Relaxed structures from a DFT study of AlH(CH3) adsorbed on Al/Ni-terminated NiAl(110)

They can include metastable forms and reference structures, such as a clean host or a free molecule. Learned potentials proposed many of the starting structures, and made any amorphous part.

A slab (Al33CH4Ni32), relaxed in rev-vdW-DF2 with the first 32 atoms held:
70
Lattice="9.9787 0 0 -3.3262 9.408 0 0 0 22.5" pbc="T T F"
Ni 0 0 6
Al 2.495 0 6
Ni 4.989 0 6
Al 7.484 0 6
Al -0.832 2.352 6
Ni 1.663 2.352 6
Al 4.158 2.352 6
Ni 6.652 2.352 6
Ni -1.663 4.704 6
Al 0.832 4.704 6
Ni 3.326 4.704 6
Al 5.821 4.704 6
Al -2.495 7.056 6
Ni 0 7.056 6
Al 2.495 7.056 6
Ni 4.989 7.056 6
Al 0.832 1.176 8.037
Ni 3.326 1.176 8.037
Al 5.821 1.176 8.037
Ni 8.316 1.176 8.037
Ni 0 3.528 8.037
Al 2.495 3.528 8.037
Ni 4.989 3.528 8.037
Al 7.484 3.528 8.037
Al -0.832 5.88 8.037
Ni 1.663 5.88 8.037
Al 4.158 5.88 8.037
Ni 6.653 5.88 8.037
Ni -1.663 8.232 8.037
Al 0.832 8.232 8.037
Ni 3.326 8.232 8.037
Al 5.821 8.232 8.037
Ni 1.654 2.355 10.03
Al 4.156 2.354 10.044
Ni 6.651 2.353 10.034
Ni -1.657 4.697 10.03
Al -2.492 7.055 10.044
Ni 4.979 7.067 10.031
Ni -3.325 9.407 10.034
Ni 1.677 9.401 10.031
Al 2.494 0.002 10.053
Al 7.488 0.006 10.062
Al 9.14 2.342 10.052
Al 0.841 4.717 10.093
Ni 3.314 4.719 10.066
Al 5.823 4.704 10.052
Ni 0.019 7.049 10.067
Al 2.485 7.042 10.089
Ni 3.319 1.205 11.97
Ni 8.318 1.179 11.994
Ni -0.03 3.485 11.964
Ni 4.991 3.508 11.974
Ni 6.682 5.883 11.97
Ni -1.682 8.227 11.974
Ni 3.332 8.241 12.031
Al 2.497 3.512 12.143
Al -0.848 5.876 12.143
Al 4.235 5.859 12.111
Al 0.787 8.298 12.113
Al 0.83 1.171 12.172
Al 5.818 1.171 12.17
Al 7.48 3.524 12.171
Ni 1.65 5.863 12.213
Al 5.817 8.228 12.17
H 1.506 5.664 13.748
Al 2.585 7.177 13.991
C 2.739 7.379 15.93
H 3.381 8.233 16.191
H 3.171 6.472 16.38
H 1.749 7.54 16.383

A slab (Al33CH4Ni32), relaxed in rev-vdW-DF2 with the first 32 atoms held:
70
Lattice="9.9787 0 0 -3.3262 9.408 0 0 0 22.5" pbc="T T F"
Ni 0 0 6
Al 2.495 0 6
Ni 4.989 0 6
Al 7.484 0 6
Al -0.832 2.352 6
Ni 1.663 2.352 6
Al 4.158 2.352 6
Ni 6.652 2.352 6
Ni -1.663 4.704 6
Al 0.832 4.704 6
Ni 3.326 4.704 6
Al 5.821 4.704 6
Al -2.495 7.056 6
Ni 0 7.056 6
Al 2.495 7.056 6
Ni 4.989 7.056 6
Al 0.832 1.176 8.037
Ni 3.326 1.176 8.037
Al 5.821 1.176 8.037
Ni 8.316 1.176 8.037
Ni 0 3.528 8.037
Al 2.495 3.528 8.037
Ni 4.989 3.528 8.037
Al 7.484 3.528 8.037
Al -0.832 5.88 8.037
Ni 1.663 5.88 8.037
Al 4.158 5.88 8.037
Ni 6.653 5.88 8.037
Ni -1.663 8.232 8.037
Al 0.832 8.232 8.037
Ni 3.326 8.232 8.037
Al 5.821 8.232 8.037
Ni 6.657 2.342 10.036
Ni 1.667 2.358 10.033
Al 4.168 2.352 10.039
Ni -1.652 4.703 10.036
Ni 3.326 4.707 10.033
Al -2.492 7.046 10.039
Al 2.501 7.051 10.038
Ni 4.986 7.055 10.033
Ni 6.648 9.403 10.033
Al 2.485 0.007 10.058
Al 7.488 0.001 10.059
Al -0.827 2.349 10.065
Al 0.831 4.7 10.058
Al 5.835 4.694 10.054
Ni 0.024 7.07 10.077
Ni 1.658 9.381 10.077
Ni 3.33 1.227 11.953
Ni 8.325 1.169 11.989
Ni 0.01 3.521 11.989
Ni 5.01 3.497 11.974
Ni 1.725 5.884 11.988
Ni 6.688 5.871 11.974
Ni -1.71 8.212 11.953
Ni 3.343 8.172 11.989
Al 4.218 5.837 12.13
Al 5.84 1.147 12.164
Al 0.836 1.173 12.16
Al 2.504 3.541 12.17
Al 7.5 3.517 12.163
Al -0.798 5.872 12.164
Al 5.812 8.219 12.17
Al 0.741 8.296 12.252
Al 2.351 7.154 13.979
H 0.913 8.177 14.004
C 2.828 6.809 15.847
H 3.694 6.134 15.915
H 1.986 6.346 16.383
H 3.083 7.748 16.361
